Relaxed crystal structures

AlBP2 (I-42d), relaxed in r2SCAN+rVV10:
{"group": "I-42d", "cell": {"a": 5.083, "c": 9.677}, "sites": [["Al", "4a", 0, 0, 0], ["B", "4b", 0, 0, 0.5], ["P", "8d", 0.3071, 0.25, 0.125]]}

AlSi2P (R3m), relaxed in r2SCAN+rVV10:
{"group": "R3m", "cell": {"a": 3.85, "c": 19.079}, "sites": [["Al", "3a", 0, 0, 0], ["Si", "3a", 0, 0, 0.1293], ["Si", "3a", 0, 0, 0.5036], ["P", "3a", 0, 0, 0.6231]]}

AlSi2P (R3m), relaxed in PBEsol:
{"group": "R3m", "cell": {"a": 3.848, "c": 19.082}, "sites": [["Al", "3a", 0, 0, 0], ["Si", "3a", 0, 0, 0.1292], ["Si", "3a", 0, 0, 0.5035], ["P", "3a", 0, 0, 0.6229]]}

AlSiP (P3m1), relaxed in r2SCAN+rVV10:
{"group": "P3m1", "cell": {"a": 3.858, "c": 9.512}, "sites": [["Al", "1a", 0, 0, 0], ["Si", "1a", 0, 0, 0.2598], ["Si", "1b", "1/3", "2/3", 0.3413], ["P", "1b", "1/3", "2/3", 0.5819], ["Al", "1c", "2/3", "1/3", 0.6669], ["P", "1c", "2/3", "1/3", 0.9137]]}

AlSi4P (P3m1), relaxed in r2SCAN+rVV10:
{"group": "P3m1", "cell": {"a": 3.849, "c": 9.496}, "sites": [["Al", "1a", 0, 0, 0], ["Si", "1a", 0, 0, 0.259], ["Si", "1b", "1/3", "2/3", 0.3419], ["Si", "1b", "1/3", "2/3", 0.5899], ["Si", "1c", "2/3", "1/3", 0.6718], ["P", "1c", "2/3", "1/3", 0.9112]]}

MnAlSi (I4mm), relaxed in r2SCAN+rVV10:
{"group": "I4mm", "cell": {"a": 2.994, "c": 7.912}, "sites": [["Mn", "2a", 0, 0, 0], ["Si", "2a", 0, 0, 0.3578], ["Al", "2a", 0, 0, 0.6726]]}

MnAlSi (P4/mmm), relaxed in r2SCAN+rVV10:
{"group": "P4/mmm", "cell": {"a": 3.023, "c": 7.774}, "sites": [["Mn", "1a", 0, 0, 0], ["Mn", "1d", 0.5, 0.5, 0.5], ["Si", "2h", 0.5, 0.5, 0.1611], ["Al", "2g", 0, 0, 0.3414]]}

AlSi2P (R3m), relaxed in r2SCAN+rVV10:
{"group": "R3m", "cell": {"a": 3.855, "c": 37.963}, "sites": [["Al", "3a", 0, 0, 0], ["Si", "3a", 0, 0, 0.0649], ["Si", "3a", 0, 0, 0.7522], ["Si", "3a", 0, 0, 0.8143], ["Si", "3a", 0, 0, 0.5014], ["P", "3a", 0, 0, 0.5614], ["Al", "3a", 0, 0, 0.2498], ["P", "3a", 0, 0, 0.3113]]}

CrAlP (I4mm), relaxed in r2SCAN+rVV10:
{"group": "I4mm", "cell": {"a": 3.028, "c": 7.919}, "sites": [["Cr", "2a", 0, 0, 0], ["P", "2a", 0, 0, 0.3685], ["Al", "2a", 0, 0, 0.684]]}

AlSiP (P3m1), relaxed in r2SCAN+rVV10:
{"group": "P3m1", "cell": {"a": 3.859, "c": 18.973}, "sites": [["Al", "1a", 0, 0, 0], ["Si", "1a", 0, 0, 0.1303], ["Si", "1b", "1/3", "2/3", 0.1714], ["Si", "1b", "1/3", "2/3", 0.2957], ["Si", "1c", "2/3", "1/3", 0.3363], ["P", "1c", "2/3", "1/3", 0.457], ["Al", "1a", 0, 0, 0.4996], ["P", "1a", 0, 0, 0.6234], ["Al", "1b", "1/3", "2/3", 0.6664], ["P", "1b", "1/3", "2/3", 0.7901], ["Al", "1c", "2/3", "1/3", 0.8331], ["P", "1c", "2/3", "1/3", 0.9568]]}

AlSiP (Pmn21), relaxed in r2SCAN+rVV10:
{"group": "Pmn2_1", "cell": {"a": 3.856, "b": 11.614, "c": 5.47}, "sites": [["Si", "2a", 0, 0.0825, 0], ["Si", "2a", 0, 0.919, 0.7476], ["P", "2a", 0, 0.25, 0.7805], ["Al", "2a", 0, 0.7524, 0.0244], ["Al", "2a", 0, 0.4156, 0.0364], ["P", "2a", 0, 0.5816, 0.7859]]}
